Relaxed structures from a DFT study of the reaction In (adatom) + Al (top layer) → In (top layer) + Al (adatom) (incorporation of an adatom) on clean AlN(11-20)

They can include metastable forms and reference structures, such as a clean host or a free molecule. Learned potentials proposed many of the starting structures, and made any amorphous part.

A slab (Al40H16InN40, net moment 1 μB), relaxed in r2SCAN+rVV10 with the first 32 atoms held:
97
Lattice="10.7519 0 0 0 9.9456 0 0 0 22.5" pbc="T T F"
H 3.729 1.994 6
H 9.105 1.994 6
H 1.647 4.48 6
H 7.022 4.48 6
H 3.729 6.966 6
H 9.105 6.966 6
H 1.647 9.453 6
H 7.022 9.453 6
H 1.376 2.213 6.469
H 6.752 2.213 6.469
H 4 4.699 6.469
H 9.376 4.699 6.469
H 1.376 7.186 6.469
H 6.752 7.186 6.469
H 4 9.672 6.469
H 9.376 9.672 6.469
Al 0.896 0 7.3
Al 6.272 0 7.3
N 0.896 1.898 7.3
N 6.272 1.898 7.3
Al 4.48 2.486 7.3
Al 9.856 2.486 7.3
N 4.48 4.385 7.3
N 9.856 4.385 7.3
Al 0.896 4.973 7.3
Al 6.272 4.973 7.3
N 0.896 6.871 7.3
N 6.272 6.871 7.3
Al 4.48 7.459 7.3
Al 9.856 7.459 7.3
N 4.48 9.357 7.3
N 9.856 9.357 7.3
Al 3.56 0.019 8.847
Al 8.937 0.021 8.846
Al 1.814 2.509 8.846
Al 7.193 2.507 8.845
Al 3.558 4.998 8.843
Al 8.936 4.995 8.846
Al 1.817 7.48 8.847
Al 7.191 7.482 8.847
N 3.597 1.91 8.862
N 8.974 1.91 8.863
N 1.775 4.399 8.868
N 7.153 4.396 8.862
N 3.603 6.886 8.873
N 8.974 6.883 8.863
N 1.778 9.368 8.863
N 7.154 9.371 8.864
Al 0.886 0.013 10.396
Al 6.263 0.016 10.396
N 0.908 1.913 10.391
N 6.286 1.916 10.393
Al 4.492 2.496 10.389
Al 9.864 2.501 10.396
N 4.471 4.398 10.392
N 9.834 4.4 10.397
Al 0.876 4.989 10.407
Al 6.265 4.996 10.39
N 0.908 6.888 10.393
N 6.289 6.892 10.396
Al 4.495 7.481 10.419
Al 9.864 7.474 10.397
N 4.466 9.379 10.396
N 9.842 9.374 10.395
Al 3.558 4.984 11.95
Al 3.576 0.002 12
Al 8.95 0.001 11.997
N 3.582 1.909 11.958
N 8.958 1.897 11.962
Al 1.798 2.493 11.99
Al 7.181 2.494 11.992
N 1.784 4.386 11.964
N 7.152 4.389 11.961
Al 8.945 4.98 12.001
N 3.595 6.876 11.984
N 8.959 6.875 11.964
Al 1.81 7.458 11.987
Al 7.171 7.474 12.004
N 1.793 9.357 11.962
N 7.168 9.37 11.965
Al 0.742 0.105 13.321
Al 6.116 0.121 13.32
Al 4.624 2.581 13.32
Al 10.002 2.589 13.326
Al 6.12 5.102 13.314
Al 10.017 7.554 13.321
Al 0.755 5.019 13.413
N 0.889 1.874 13.479
N 6.268 1.898 13.487
N 4.451 4.375 13.511
N 9.834 4.355 13.49
N 0.903 6.826 13.476
N 6.268 6.86 13.488
Al 4.589 7.568 13.47
N 9.863 9.324 13.486
N 4.485 9.366 13.489
In 3.034 5.697 15.076

A slab (Al40H16InN40, net moment 1 μB), relaxed in r2SCAN+rVV10 with the first 32 atoms held:
97
Lattice="10.7519 0 0 0 9.9456 0 0 0 22.5" pbc="T T F"
H 3.729 1.994 6
H 9.105 1.994 6
H 1.647 4.48 6
H 7.022 4.48 6
H 3.729 6.966 6
H 9.105 6.966 6
H 1.647 9.453 6
H 7.022 9.453 6
H 1.376 2.213 6.469
H 6.752 2.213 6.469
H 4 4.699 6.469
H 9.376 4.699 6.469
H 1.376 7.186 6.469
H 6.752 7.186 6.469
H 4 9.672 6.469
H 9.376 9.672 6.469
Al 0.896 0 7.3
Al 6.272 0 7.3
N 0.896 1.898 7.3
N 6.272 1.898 7.3
Al 4.48 2.486 7.3
Al 9.856 2.486 7.3
N 4.48 4.385 7.3
N 9.856 4.385 7.3
Al 0.896 4.973 7.3
Al 6.272 4.973 7.3
N 0.896 6.871 7.3
N 6.272 6.871 7.3
Al 4.48 7.459 7.3
Al 9.856 7.459 7.3
N 4.48 9.357 7.3
N 9.856 9.357 7.3
Al 3.562 0.022 8.844
Al 8.929 0.018 8.843
Al 1.82 2.508 8.84
Al 7.185 2.516 8.846
Al 8.929 4.997 8.84
Al 1.818 7.483 8.844
N 3.599 1.912 8.86
N 8.969 1.91 8.859
N 1.785 4.397 8.858
N 7.147 4.405 8.871
Al 3.57 4.996 8.856
N 3.6 6.883 8.868
N 8.978 6.883 8.876
Al 7.187 7.475 8.856
N 1.778 9.37 8.86
N 7.151 9.364 8.859
Al 0.879 0.014 10.386
Al 6.258 0.016 10.39
N 0.907 1.913 10.386
N 6.279 1.911 10.381
Al 4.492 2.511 10.391
Al 9.869 2.492 10.38
N 4.462 4.408 10.419
N 9.868 4.395 10.389
Al 0.903 5.001 10.38
Al 6.26 4.99 10.44
N 0.909 6.893 10.394
N 6.286 6.889 10.41
Al 4.491 7.468 10.408
Al 9.866 7.482 10.419
N 4.463 9.368 10.389
N 9.837 9.377 10.394
N 3.574 1.904 11.929
N 1.779 4.386 11.947
N 7.205 4.36 11.925
Al 8.923 4.986 11.896
N 1.781 9.366 11.949
N 7.169 9.379 11.944
Al 3.558 0.023 11.968
Al 8.945 0 11.995
N 8.963 1.907 11.953
Al 1.812 2.495 11.974
Al 7.164 2.492 11.984
Al 3.596 4.974 12.045
N 3.578 6.875 11.981
N 8.962 6.869 11.997
Al 1.795 7.473 11.995
Al 7.162 7.477 12.018
Al 0.75 0.113 13.312
Al 6.108 0.075 13.331
Al 4.595 2.548 13.34
Al 10.009 2.533 13.304
Al 0.805 5.095 13.313
Al 4.596 7.636 13.331
N 0.905 1.893 13.48
N 6.258 1.861 13.472
N 0.884 6.853 13.484
Al 9.959 7.568 13.461
N 4.419 9.407 13.488
N 9.865 9.364 13.49
N 4.31 4.291 13.599
N 9.854 4.355 13.557
N 6.264 7.079 13.561
In 6.263 4.987 13.905
Al 8.806 5.296 14.805

A slab (Al40H16InN40, net moment 1 μB), relaxed in r2SCAN+rVV10 with the first 32 atoms held:
97
Lattice="10.7519 0 0 0 9.9456 0 0 0 22.5" pbc="T T F"
H 3.729 1.994 6
H 9.105 1.994 6
H 1.647 4.48 6
H 7.022 4.48 6
H 3.729 6.966 6
H 9.105 6.966 6
H 1.647 9.453 6
H 7.022 9.453 6
H 1.376 2.213 6.469
H 6.752 2.213 6.469
H 4 4.699 6.469
H 9.376 4.699 6.469
H 1.376 7.186 6.469
H 6.752 7.186 6.469
H 4 9.672 6.469
H 9.376 9.672 6.469
Al 0.896 0 7.3
Al 6.272 0 7.3
N 0.896 1.898 7.3
N 6.272 1.898 7.3
Al 4.48 2.486 7.3
Al 9.856 2.486 7.3
N 4.48 4.385 7.3
N 9.856 4.385 7.3
Al 0.896 4.973 7.3
Al 6.272 4.973 7.3
N 0.896 6.871 7.3
N 6.272 6.871 7.3
Al 4.48 7.459 7.3
Al 9.856 7.459 7.3
N 4.48 9.357 7.3
N 9.856 9.357 7.3
Al 3.559 0.023 8.841
Al 8.936 0.02 8.845
Al 1.815 2.51 8.842
Al 7.191 2.52 8.839
Al 8.935 4.997 8.848
Al 1.818 7.48 8.848
Al 7.195 7.473 8.85
N 3.597 1.911 8.857
N 8.969 1.911 8.861
N 1.785 4.398 8.859
N 7.145 4.409 8.871
Al 3.567 4.991 8.857
N 3.603 6.881 8.87
N 8.98 6.886 8.876
N 1.78 9.368 8.86
N 7.154 9.361 8.859
Al 0.884 0.013 10.391
Al 6.258 0.02 10.377
N 0.905 1.913 10.383
N 6.278 1.909 10.374
Al 4.489 2.51 10.384
Al 9.867 2.507 10.389
N 4.467 4.407 10.419
N 9.857 4.406 10.382
Al 0.896 4.993 10.392
Al 6.265 4.984 10.441
N 0.924 6.89 10.402
N 6.285 6.892 10.422
Al 4.49 7.47 10.401
Al 9.879 7.475 10.419
N 4.468 9.365 10.386
N 9.844 9.371 10.388
N 3.562 1.883 11.911
Al 7.189 2.498 11.949
N 7.207 4.365 11.926
N 7.169 9.389 11.949
Al 3.558 0.005 11.963
Al 8.966 0.008 11.989
N 8.967 1.897 11.955
Al 1.797 2.506 11.975
N 1.794 4.401 11.95
Al 3.589 4.97 12.041
Al 8.959 4.973 11.981
N 3.621 6.875 12
N 8.964 6.882 11.99
Al 1.803 7.456 12.015
Al 7.2 7.494 11.957
N 1.794 9.349 11.952
Al 0.753 0.111 13.31
Al 6.117 0.15 13.299
Al 4.532 2.538 13.321
Al 10.026 2.586 13.312
Al 0.757 5.084 13.33
Al 4.631 7.622 13.335
N 0.915 1.879 13.473
N 6.239 1.933 13.461
N 9.872 4.354 13.473
N 0.902 6.853 13.502
Al 9.984 7.557 13.461
N 4.474 9.391 13.481
N 9.872 9.357 13.473
N 4.293 4.283 13.596
N 6.341 7.062 13.617
In 6.316 4.688 13.912
Al 7.69 6.799 14.827

A slab (Al40H16InN40, net moment 1 μB), relaxed in r2SCAN+rVV10 with the first 32 atoms held:
97
Lattice="10.7519 0 0 0 9.9456 0 0 0 22.5" pbc="T T F"
H 3.729 1.994 6
H 9.105 1.994 6
H 1.647 4.48 6
H 7.022 4.48 6
H 3.729 6.966 6
H 9.105 6.966 6
H 1.647 9.453 6
H 7.022 9.453 6
H 1.376 2.213 6.469
H 6.752 2.213 6.469
H 4 4.699 6.469
H 9.376 4.699 6.469
H 1.376 7.186 6.469
H 6.752 7.186 6.469
H 4 9.672 6.469
H 9.376 9.672 6.469
Al 0.896 0 7.3
Al 6.272 0 7.3
N 0.896 1.898 7.3
N 6.272 1.898 7.3
Al 4.48 2.486 7.3
Al 9.856 2.486 7.3
N 4.48 4.385 7.3
N 9.856 4.385 7.3
Al 0.896 4.973 7.3
Al 6.272 4.973 7.3
N 0.896 6.871 7.3
N 6.272 6.871 7.3
Al 4.48 7.459 7.3
Al 9.856 7.459 7.3
N 4.48 9.357 7.3
N 9.856 9.357 7.3
Al 3.56 0.02 8.841
Al 8.932 0.021 8.843
Al 1.815 2.512 8.842
Al 7.191 2.517 8.844
Al 8.929 4.994 8.846
Al 1.817 7.48 8.846
N 3.597 1.912 8.856
N 8.972 1.911 8.861
N 1.783 4.4 8.87
N 7.142 4.405 8.874
Al 3.566 4.994 8.856
N 3.601 6.88 8.872
N 8.973 6.882 8.863
Al 7.189 7.475 8.852
N 1.78 9.369 8.859
N 7.152 9.364 8.857
Al 0.881 0.016 10.386
Al 6.263 0.014 10.387
N 0.91 1.918 10.387
N 6.286 1.91 10.384
Al 4.501 2.501 10.374
Al 9.867 2.506 10.389
N 4.469 4.4 10.431
N 9.85 4.403 10.383
Al 0.882 4.997 10.402
N 0.913 6.893 10.394
N 6.284 6.889 10.407
Al 4.496 7.47 10.405
Al 9.863 7.474 10.397
N 4.463 9.369 10.388
N 9.843 9.373 10.386
Al 6.274 4.991 10.451
N 3.578 1.913 11.919
N 1.787 9.363 11.949
N 7.174 9.368 11.935
Al 3.558 0.02 11.964
Al 8.948 0.009 11.983
N 8.98 1.897 11.956
Al 1.796 2.505 11.979
Al 7.201 2.498 11.978
N 1.78 4.406 11.979
N 7.185 4.365 11.951
Al 3.572 4.976 11.992
Al 8.944 4.97 11.979
N 3.594 6.863 11.998
N 8.955 6.873 11.963
Al 1.798 7.465 11.996
Al 7.171 7.465 12.008
Al 0.742 0.11 13.314
Al 6.138 0.069 13.322
Al 4.645 2.493 13.285
Al 10.016 2.596 13.323
Al 4.635 7.641 13.321
Al 9.992 7.584 13.321
Al 0.729 5.089 13.403
N 0.912 1.882 13.484
N 6.289 1.854 13.465
N 9.84 4.362 13.484
N 0.877 6.876 13.478
N 4.445 9.41 13.477
N 9.852 9.354 13.482
N 6.285 7.043 13.565
N 4.265 4.248 13.662
In 6.514 4.984 14.006
Al 2.98 4.456 14.906

A slab (Al40H16InN40, net moment 1 μB), relaxed in r2SCAN+rVV10 with the first 32 atoms held:
97
Lattice="10.7519 0 0 0 9.9456 0 0 0 22.5" pbc="T T F"
H 3.729 1.994 6
H 9.105 1.994 6
H 1.647 4.48 6
H 7.022 4.48 6
H 3.729 6.966 6
H 9.105 6.966 6
H 1.647 9.453 6
H 7.022 9.453 6
H 1.376 2.213 6.469
H 6.752 2.213 6.469
H 4 4.699 6.469
H 9.376 4.699 6.469
H 1.376 7.186 6.469
H 6.752 7.186 6.469
H 4 9.672 6.469
H 9.376 9.672 6.469
Al 0.896 0 7.3
Al 6.272 0 7.3
N 0.896 1.898 7.3
N 6.272 1.898 7.3
Al 4.48 2.486 7.3
Al 9.856 2.486 7.3
N 4.48 4.385 7.3
N 9.856 4.385 7.3
Al 0.896 4.973 7.3
Al 6.272 4.973 7.3
N 0.896 6.871 7.3
N 6.272 6.871 7.3
Al 4.48 7.459 7.3
Al 9.856 7.459 7.3
N 4.48 9.357 7.3
N 9.856 9.357 7.3
Al 3.559 0.021 8.842
Al 8.935 0.022 8.844
Al 1.817 2.511 8.844
Al 7.193 2.519 8.839
Al 8.934 4.992 8.847
Al 1.818 7.48 8.845
N 3.6 1.911 8.861
N 8.974 1.913 8.871
N 1.787 4.398 8.858
N 7.145 4.404 8.874
Al 3.569 4.996 8.855
N 3.603 6.884 8.869
N 8.974 6.882 8.864
Al 7.191 7.473 8.852
N 1.779 9.369 8.86
N 7.154 9.364 8.857
Al 0.885 0.015 10.39
Al 6.254 0.007 10.376
N 0.92 1.914 10.394
N 6.27 1.904 10.387
Al 4.483 2.521 10.385
Al 9.883 2.509 10.402
N 4.47 4.412 10.414
N 9.861 4.403 10.38
Al 0.9 4.99 10.393
Al 6.268 4.992 10.447
N 0.916 6.89 10.394
N 6.289 6.893 10.416
Al 4.494 7.467 10.405
Al 9.868 7.469 10.397
N 4.463 9.368 10.39
N 9.845 9.371 10.386
N 3.597 1.902 11.94
Al 7.21 2.501 11.898
N 7.202 4.358 11.941
N 7.176 9.386 11.928
Al 3.553 0.02 11.966
Al 8.962 0.004 11.983
N 8.973 1.895 11.966
Al 1.802 2.505 12
N 1.805 4.396 11.952
Al 3.6 4.977 12.041
Al 8.958 4.965 11.977
N 3.6 6.881 11.986
N 8.959 6.871 11.966
Al 1.808 7.46 11.995
Al 7.182 7.476 12.005
N 1.786 9.357 11.953
Al 0.743 0.106 13.32
Al 4.585 2.575 13.331
Al 0.764 5.077 13.321
Al 4.6 7.637 13.336
Al 10.016 7.559 13.323
Al 6.137 9.938 13.33
Al 9.993 2.566 13.413
N 0.906 1.871 13.486
N 9.881 4.361 13.462
N 0.904 6.85 13.489
N 9.858 9.33 13.478
N 4.434 9.418 13.488
N 6.31 1.837 13.554
N 4.36 4.311 13.58
N 6.296 7.135 13.59
In 6.328 5.075 13.947
Al 7.424 2.741 14.782

A slab (Al40H16InN40, net moment 1 μB), relaxed in r2SCAN+rVV10 with the first 32 atoms held:
97
Lattice="10.7519 0 0 0 9.9456 0 0 0 22.5" pbc="T T F"
H 3.729 1.994 6
H 9.105 1.994 6
H 1.647 4.48 6
H 7.022 4.48 6
H 3.729 6.966 6
H 9.105 6.966 6
H 1.647 9.453 6
H 7.022 9.453 6
H 1.376 2.213 6.469
H 6.752 2.213 6.469
H 4 4.699 6.469
H 9.376 4.699 6.469
H 1.376 7.186 6.469
H 6.752 7.186 6.469
H 4 9.672 6.469
H 9.376 9.672 6.469
Al 0.896 0 7.3
Al 6.272 0 7.3
N 0.896 1.898 7.3
N 6.272 1.898 7.3
Al 4.48 2.486 7.3
Al 9.856 2.486 7.3
N 4.48 4.385 7.3
N 9.856 4.385 7.3
Al 0.896 4.973 7.3
Al 6.272 4.973 7.3
N 0.896 6.871 7.3
N 6.272 6.871 7.3
Al 4.48 7.459 7.3
Al 9.856 7.459 7.3
N 4.48 9.357 7.3
N 9.856 9.357 7.3
Al 3.565 0.02 8.845
Al 8.931 0.022 8.843
Al 1.819 2.512 8.839
Al 7.188 2.514 8.844
Al 8.931 4.992 8.844
Al 1.824 7.478 8.842
N 3.598 1.911 8.858
N 8.97 1.91 8.861
N 1.783 4.402 8.862
N 7.148 4.403 8.863
Al 3.568 4.998 8.855
N 3.609 6.886 8.882
N 8.974 6.882 8.866
Al 7.188 7.478 8.857
N 1.78 9.365 8.861
N 7.153 9.365 8.862
Al 0.883 0.017 10.382
Al 6.263 0.018 10.392
N 0.903 1.912 10.379
N 6.281 1.912 10.383
Al 4.493 2.508 10.388
Al 9.863 2.501 10.389
N 4.47 4.409 10.413
N 9.849 4.4 10.382
Al 0.882 4.985 10.394
Al 6.269 4.995 10.416
N 0.905 6.888 10.4
N 6.302 6.894 10.427
Al 4.507 7.472 10.436
Al 9.859 7.478 10.394
N 4.47 9.368 10.388
N 9.843 9.372 10.391
N 3.566 1.9 11.918
N 1.77 4.394 11.944
N 7.215 4.363 11.905
Al 1.836 7.47 11.938
Al 3.576 0.017 11.968
Al 8.959 0.001 11.995
N 8.966 1.89 11.959
Al 1.801 2.504 11.964
Al 7.179 2.49 11.979
Al 3.564 4.968 12.009
Al 8.963 4.975 11.979
N 3.606 6.878 12.009
N 8.976 6.875 11.981
Al 7.171 7.497 12.035
N 1.79 9.356 11.953
N 7.18 9.389 11.956
Al 0.756 0.139 13.302
Al 6.125 0.116 13.327
Al 4.574 2.522 13.34
Al 9.989 2.598 13.316
Al 10.032 7.552 13.319
Al 0.794 4.927 13.442
N 0.888 1.906 13.465
N 6.265 1.906 13.48
N 9.836 4.37 13.494
N 0.959 6.825 13.526
N 9.898 9.315 13.485
N 4.456 9.447 13.482
N 4.263 4.272 13.587
N 6.283 7.102 13.608
Al 4.526 7.64 13.552
In 6.181 5.053 13.659
Al 2.384 6.528 14.787

A slab (Al40H16InN40, net moment 1 μB), relaxed in r2SCAN+rVV10 with the first 32 atoms held:
97
Lattice="10.7519 0 0 0 9.9456 0 0 0 22.5" pbc="T T F"
H 3.729 1.994 6
H 9.105 1.994 6
H 1.647 4.48 6
H 7.022 4.48 6
H 3.729 6.966 6
H 9.105 6.966 6
H 1.647 9.453 6
H 7.022 9.453 6
H 1.376 2.213 6.469
H 6.752 2.213 6.469
H 4 4.699 6.469
H 9.376 4.699 6.469
H 1.376 7.186 6.469
H 6.752 7.186 6.469
H 4 9.672 6.469
H 9.376 9.672 6.469
Al 0.896 0 7.3
Al 6.272 0 7.3
N 0.896 1.898 7.3
N 6.272 1.898 7.3
Al 4.48 2.486 7.3
Al 9.856 2.486 7.3
N 4.48 4.385 7.3
N 9.856 4.385 7.3
Al 0.896 4.973 7.3
Al 6.272 4.973 7.3
N 0.896 6.871 7.3
N 6.272 6.871 7.3
Al 4.48 7.459 7.3
Al 9.856 7.459 7.3
N 4.48 9.357 7.3
N 9.856 9.357 7.3
Al 3.563 0.022 8.847
Al 8.929 0.019 8.841
Al 1.818 2.509 8.843
Al 7.185 2.511 8.844
Al 8.932 4.998 8.84
Al 1.822 7.479 8.846
N 3.597 1.913 8.861
N 8.969 1.907 8.861
N 1.786 4.397 8.859
N 7.148 4.401 8.86
Al 3.568 4.993 8.857
N 3.604 6.882 8.871
N 8.977 6.887 8.868
Al 7.19 7.481 8.852
N 1.78 9.368 8.861
N 7.147 9.369 8.871
Al 0.892 0.016 10.389
Al 6.244 0.018 10.414
N 0.903 1.912 10.387
N 6.271 1.91 10.377
Al 4.483 2.508 10.397
Al 9.866 2.507 10.382
N 4.464 4.41 10.425
N 9.86 4.401 10.372
Al 0.895 4.99 10.387
Al 6.263 4.994 10.408
N 0.924 6.888 10.398
N 6.286 6.894 10.408
Al 4.49 7.472 10.411
Al 9.878 7.468 10.405
N 4.453 9.368 10.399
N 9.851 9.37 10.394
Al 8.926 0.016 11.928
N 3.552 1.895 11.931
N 7.227 4.358 11.881
Al 3.576 0.016 11.999
N 8.961 1.895 11.954
Al 1.788 2.49 11.987
Al 7.165 2.487 11.965
N 1.778 4.386 11.952
Al 3.563 4.98 12.037
Al 8.964 4.983 11.956
N 3.609 6.887 12.006
N 8.969 6.878 11.956
Al 1.808 7.459 12.008
Al 7.186 7.486 11.991
N 1.772 9.353 11.971
N 7.162 9.39 11.969
Al 0.722 0.089 13.311
Al 4.559 2.545 13.335
Al 9.998 2.62 13.301
Al 0.769 5.079 13.333
Al 4.643 7.662 13.349
Al 9.957 7.417 13.448
Al 6.207 0.132 13.518
N 0.857 1.854 13.478
N 6.245 1.959 13.466
N 9.863 4.388 13.473
N 0.909 6.851 13.496
N 9.795 9.313 13.517
N 4.487 9.429 13.502
N 4.251 4.288 13.611
N 6.321 7.038 13.574
In 6.205 4.979 13.653
Al 8.368 9.032 14.787

A slab (Al40H16InN40, net moment 1 μB), relaxed in r2SCAN+rVV10 with the first 32 atoms held:
97
Lattice="10.7519 0 0 0 9.9456 0 0 0 22.5" pbc="T T F"
H 3.729 1.994 6
H 9.105 1.994 6
H 1.647 4.48 6
H 7.022 4.48 6
H 3.729 6.966 6
H 9.105 6.966 6
H 1.647 9.453 6
H 7.022 9.453 6
H 1.376 2.213 6.469
H 6.752 2.213 6.469
H 4 4.699 6.469
H 9.376 4.699 6.469
H 1.376 7.186 6.469
H 6.752 7.186 6.469
H 4 9.672 6.469
H 9.376 9.672 6.469
Al 0.896 0 7.3
Al 6.272 0 7.3
N 0.896 1.898 7.3
N 6.272 1.898 7.3
Al 4.48 2.486 7.3
Al 9.856 2.486 7.3
N 4.48 4.385 7.3
N 9.856 4.385 7.3
Al 0.896 4.973 7.3
Al 6.272 4.973 7.3
N 0.896 6.871 7.3
N 6.272 6.871 7.3
Al 4.48 7.459 7.3
Al 9.856 7.459 7.3
N 4.48 9.357 7.3
N 9.856 9.357 7.3
Al 3.557 0.027 8.838
Al 8.935 0.023 8.846
Al 1.816 2.507 8.844
Al 7.188 2.515 8.844
Al 8.935 4.994 8.845
Al 1.816 7.483 8.846
N 3.603 1.914 8.872
N 8.968 1.911 8.86
N 1.784 4.396 8.858
N 7.148 4.404 8.863
Al 3.564 4.99 8.855
N 3.601 6.881 8.867
N 8.974 6.882 8.865
Al 7.193 7.476 8.851
N 1.777 9.372 8.868
N 7.153 9.364 8.86
Al 0.87 0.016 10.409
Al 6.269 0.026 10.382
N 0.901 1.912 10.379
N 6.276 1.912 10.381
Al 4.491 2.515 10.419
Al 9.861 2.501 10.393
N 4.466 4.413 10.422
N 9.855 4.402 10.381
Al 0.891 4.99 10.387
Al 6.265 4.992 10.411
N 0.911 6.89 10.391
N 6.292 6.893 10.418
Al 4.497 7.458 10.395
Al 9.865 7.476 10.398
N 4.477 9.361 10.392
N 9.832 9.372 10.395
Al 3.531 0.027 11.891
N 1.779 4.39 11.947
N 7.222 4.359 11.894
Al 8.97 0.011 12.01
N 3.572 1.896 11.957
N 8.95 1.897 11.956
Al 1.788 2.492 11.976
Al 7.165 2.487 11.978
Al 3.562 4.962 12.03
Al 8.968 4.978 11.975
N 3.594 6.879 11.978
N 8.96 6.879 11.971
Al 1.794 7.462 11.996
Al 7.192 7.492 12.009
N 1.782 9.355 11.959
N 7.156 9.387 11.958
Al 6.142 0.136 13.322
Al 10 2.591 13.309
Al 0.744 5.062 13.332
Al 4.608 7.578 13.327
Al 10.02 7.572 13.334
N 0.877 1.885 13.448
Al 0.804 0.075 13.471
N 6.228 1.909 13.473
Al 4.489 2.528 13.517
N 9.843 4.364 13.49
N 0.897 6.833 13.482
N 9.869 9.338 13.496
N 4.415 9.388 13.533
N 4.275 4.324 13.611
In 6.214 5.007 13.647
N 6.3 7.083 13.592
Al 3.267 0.361 14.782
